Relaxed structures: Pnma GeS(001) on P21/c TaON(100)

2 cells of GeS(001) on 3 of TaON(100), with [010] along [011]; the film is strained by +3.5% and −0.4% in the plane and −1.0% along its normal. The learned potential PET-MAD placed the film on the substrate, for up to three pairs of terminations. DFT then relaxed up to 6 Å on each side of the interface, with the rest of the substrate held and the rest of the film rigid, and the same atoms of each slab alone.

The interface (40 Ge, 48 N, 48 O, 40 S and 48 Ta atoms), relaxed in r2SCAN+rVV10:
224
Lattice="5.0313 5.1739 0 -10.0627 5.1739 0 0 0 56" pbc="T T F"
O -3.683 2.797 6.737
O 1.349 2.797 6.737
O -8.894 5.383 6.738
O -3.862 5.383 6.738
O 1.169 5.383 6.738
O -3.683 7.971 6.737
Ta -4.674 3.987 7.883
Ta 0.358 3.987 7.883
Ta -7.905 6.575 7.88
Ta -2.874 6.575 7.88
Ta 2.158 6.575 7.88
Ta -4.674 9.161 7.883
N -1.252 2.757 8.473
N -6.296 5.346 8.47
N -1.265 5.346 8.47
N 3.767 5.346 8.47
N -6.283 7.931 8.473
N -1.252 7.931 8.473
N -3.812 2.645 9.225
N 1.22 2.645 9.225
N -8.768 5.233 9.225
N -3.737 5.233 9.225
N 1.295 5.233 9.225
N -3.812 7.819 9.225
Ta -0.277 1.399 9.839
Ta -7.27 3.986 9.837
Ta -2.238 3.986 9.837
Ta 2.793 3.986 9.837
Ta -5.309 6.573 9.839
Ta -0.277 6.573 9.839
O -1.636 2.288 10.965
O -5.911 4.876 10.964
O -0.88 4.875 10.964
O 4.152 4.875 10.964
O -6.667 7.462 10.965
O -1.636 7.462 10.965
O 0.857 1.373 11.618
O -3.372 3.96 11.617
O 1.659 3.96 11.617
O -4.174 6.547 11.618
O 0.858 6.547 11.618
O -3.372 9.134 11.617
Ta -2.74 2.242 12.722
Ta -4.807 4.829 12.722
Ta 0.225 4.829 12.722
Ta -7.772 7.416 12.722
Ta -2.74 7.416 12.722
Ta -4.807 10.003 12.722
N -1.29 0.995 13.453
N -6.257 3.582 13.453
N -1.226 3.582 13.453
N -6.321 6.169 13.453
N -1.29 6.169 13.453
N -6.257 8.756 13.453
N -3.805 3.473 14.012
N 1.226 3.473 14.012
N -8.773 6.06 14.012
N -3.742 6.06 14.012
N 1.29 6.06 14.012
N -3.805 8.647 14.012
Ta -0.225 2.226 14.744
Ta -7.322 4.813 14.744
Ta -2.291 4.813 14.744
Ta 2.74 4.813 14.744
Ta -5.256 7.4 14.744
Ta -0.225 7.4 14.744
O -0.864 0.496 15.868
O -1.652 3.083 15.868
O -5.895 5.67 15.868
O -0.864 5.67 15.868
O -6.683 8.257 15.868
O -1.652 8.257 15.868
O -4.168 2.208 16.486
O 0.864 2.208 16.486
O -8.411 4.795 16.486
O -3.379 4.795 16.486
O 1.652 4.795 16.486
O -4.168 7.382 16.486
Ta 0.225 0.478 17.61
Ta -2.74 3.065 17.61
Ta 2.291 3.065 17.61
Ta -4.807 5.652 17.61
Ta 0.225 5.652 17.61
Ta -2.74 8.239 17.61
N -1.29 1.818 18.341
N -6.257 4.405 18.341
N -1.226 4.405 18.341
N 3.805 4.405 18.341
N -6.321 6.992 18.341
N -1.29 6.992 18.341
N 1.29 1.709 18.9
N -3.805 4.296 18.9
N 1.226 4.296 18.9
N -3.742 6.883 18.9
N 1.29 6.883 18.9
N -3.805 9.47 18.9
Ta -5.256 3.049 19.631
Ta -0.225 3.049 19.631
Ta -7.322 5.636 19.631
Ta -2.291 5.636 19.631
Ta 2.74 5.636 19.631
Ta -5.256 8.223 19.631
O -0.849 1.313 20.745
O -1.67 3.896 20.738
O 3.372 3.915 20.747
O -5.89 6.504 20.75
O -6.674 3.913 20.763
O -0.859 6.497 20.752
O -4.153 3.01 21.394
O 0.872 3.027 21.385
O -8.405 5.61 21.393
O -3.397 5.605 21.381
O 1.645 5.619 21.395
O -4.143 8.204 21.381
Ta 0.258 1.301 22.498
Ta -2.772 3.88 22.494
Ta 2.253 3.915 22.505
Ta -4.774 6.502 22.493
Ta 0.261 6.488 22.525
Ta -2.758 9.066 22.526
N -1.297 2.636 23.125
N -1.228 5.215 23.088
N -6.315 7.844 23.122
N -6.233 5.24 23.177
N 3.803 5.24 23.153
N -1.258 7.811 23.19
N -3.785 5.152 23.845
N -3.749 7.723 23.85
N -3.753 2.564 23.922
N 1.281 2.566 23.854
N -8.832 5.141 23.855
N 1.231 5.151 23.887
Ta -2.219 6.424 24.432
Ta -7.232 6.555 24.44
Ta -2.14 1.329 24.512
Ta -5.3 3.928 24.501
Ta -0.344 3.916 24.462
Ta -5.369 9.098 24.505
O -1.012 2.433 25.585
O -6.641 5.001 25.626
O -1.44 5.037 25.575
O 3.637 5.025 25.636
O -6.15 7.58 25.609
O -1.419 7.718 25.698
Ge -2.636 8.837 26.667
Ge -4.253 4.323 27.131
S -3.587 6.372 27.892
S -2.717 2.9 28.108
S 0.056 5.376 28.156
S -6.152 3.833 28.418
Ge -5.316 7.995 28.639
Ge -7.842 5.659 28.943
Ge -1.462 4.448 29.625
Ge 0.912 6.827 29.727
S 0.112 2.637 30.333
S 2.691 5.274 30.348
S -3.856 9.147 30.288
S -6.315 6.675 30.427
Ge -4.624 4.959 31
Ge -2.1 7.489 30.984
Ge 1.621 3.735 31.891
Ge -0.887 1.148 31.952
S -2.562 2.78 32.648
S -6.117 3.865 32.552
S -0.048 5.361 32.632
S -3.596 6.46 32.597
Ge -7.793 5.556 33.194
Ge -5.277 8.142 33.194
Ge -1.504 4.259 34.238
Ge 1.012 6.846 34.238
S 0.188 2.574 34.831
S 2.704 5.16 34.831
S -6.323 6.639 34.789
S -3.808 9.226 34.789
Ge -4.625 4.955 35.375
Ge -2.109 7.542 35.375
Ge -0.859 1.076 36.421
Ge 1.657 3.663 36.421
S -2.555 2.761 37.008
S -6.098 3.869 36.97
S -0.039 5.348 37.008
S -3.583 6.456 36.97
Ge -7.793 5.556 37.562
Ge -5.277 8.142 37.562
Ge -1.504 4.259 38.605
Ge 1.012 6.846 38.605
S 0.188 2.574 39.198
S 2.704 5.16 39.198
S -6.323 6.639 39.156
S -3.808 9.226 39.156
Ge -4.625 4.955 39.742
Ge -2.109 7.542 39.742
Ge -0.859 1.076 40.788
Ge 1.657 3.663 40.788
S -6.098 3.869 41.337
S -3.583 6.456 41.337
S -2.555 2.761 41.375
S -0.039 5.348 41.375
Ge -7.793 5.556 41.928
Ge -5.277 8.142 41.928
Ge -1.504 4.259 42.972
Ge 1.012 6.846 42.972
S -6.323 6.639 43.523
S -3.808 9.226 43.523
S 0.171 2.576 43.593
S 2.687 5.163 43.593
Ge -4.648 5.005 44.251
Ge -2.132 7.591 44.251
Ge -0.828 1.029 45.167
Ge 1.688 3.616 45.167
S -6.142 3.941 45.843
S -3.626 6.528 45.843
S -2.537 2.689 45.9
S -0.021 5.276 45.9
Ge -7.826 5.635 46.359
Ge -5.31 8.222 46.359
Ge -1.463 4.155 47.481
Ge 1.053 6.742 47.481
S 0.262 2.448 47.94
S 2.777 5.035 47.94
S -6.371 6.758 47.968
S -3.855 9.345 47.968
Ge -0.294 0.455 49.219
Ge 2.222 3.042 49.219

The strained slab of Pnma GeS(001) alone (40 Ge and 40 S atoms), relaxed in r2SCAN+rVV10:
80
Lattice="5.0313 5.1739 0 -10.0627 5.1739 0 0 0 35.84" pbc="T T F"
Ge -4.052 4.349 6.825
Ge -1.537 6.936 6.826
S -2.574 2.868 8.023
S -0.059 5.455 8.023
S -5.988 3.725 8.132
S -3.472 6.312 8.132
Ge -7.719 5.445 8.529
Ge -5.203 8.032 8.529
Ge -1.516 4.34 9.647
Ge 0.999 6.927 9.647
S 0.166 2.651 10.143
S 2.682 5.238 10.143
S -6.305 6.59 10.12
S -3.79 9.177 10.12
Ge -4.584 4.92 10.829
Ge -2.069 7.508 10.829
Ge -0.864 1.133 11.74
Ge 1.651 3.72 11.74
S -6.098 3.877 12.403
S -3.583 6.463 12.403
S -2.536 2.766 12.476
S -0.02 5.353 12.476
Ge -7.77 5.547 13.03
Ge -5.254 8.134 13.03
Ge -1.481 4.25 14.074
Ge 1.035 6.837 14.074
S -6.3 6.63 14.625
S -3.785 9.217 14.625
S 0.211 2.565 14.667
S 2.727 5.152 14.667
Ge -4.602 4.946 15.211
Ge -2.086 7.533 15.211
Ge -0.836 1.067 16.256
Ge 1.68 3.655 16.256
S -2.532 2.752 16.844
S -6.075 3.86 16.805
S -0.016 5.339 16.844
S -3.56 6.447 16.805
Ge -7.77 5.547 17.397
Ge -5.254 8.134 17.397
Ge -1.481 4.25 18.441
Ge 1.035 6.837 18.441
S 0.211 2.565 19.034
S 2.727 5.152 19.034
S -6.3 6.63 18.991
S -3.785 9.217 18.991
Ge -4.602 4.946 19.578
Ge -2.086 7.533 19.578
Ge -0.836 1.067 20.623
Ge 1.68 3.655 20.623
S -2.532 2.752 21.211
S -6.075 3.86 21.172
S -0.016 5.339 21.211
S -3.56 6.447 21.172
Ge -7.77 5.547 21.764
Ge -5.254 8.134 21.764
Ge -1.481 4.25 22.808
Ge 1.035 6.837 22.808
S 0.194 2.567 23.428
S 2.71 5.154 23.428
S -6.3 6.63 23.358
S -3.785 9.217 23.358
Ge -4.625 4.996 24.086
Ge -2.11 7.583 24.086
Ge -0.805 1.021 25.002
Ge 1.711 3.608 25.002
S -2.514 2.681 25.736
S -6.119 3.932 25.678
S 0.002 5.268 25.736
S -3.603 6.519 25.678
Ge -7.803 5.627 26.195
Ge -5.287 8.214 26.195
Ge -1.44 4.146 27.317
Ge 1.076 6.733 27.317
S 0.285 2.439 27.776
S 2.8 5.026 27.776
S -6.348 6.749 27.803
S -3.832 9.336 27.803
Ge -0.271 0.446 29.055
Ge 2.245 3.033 29.055
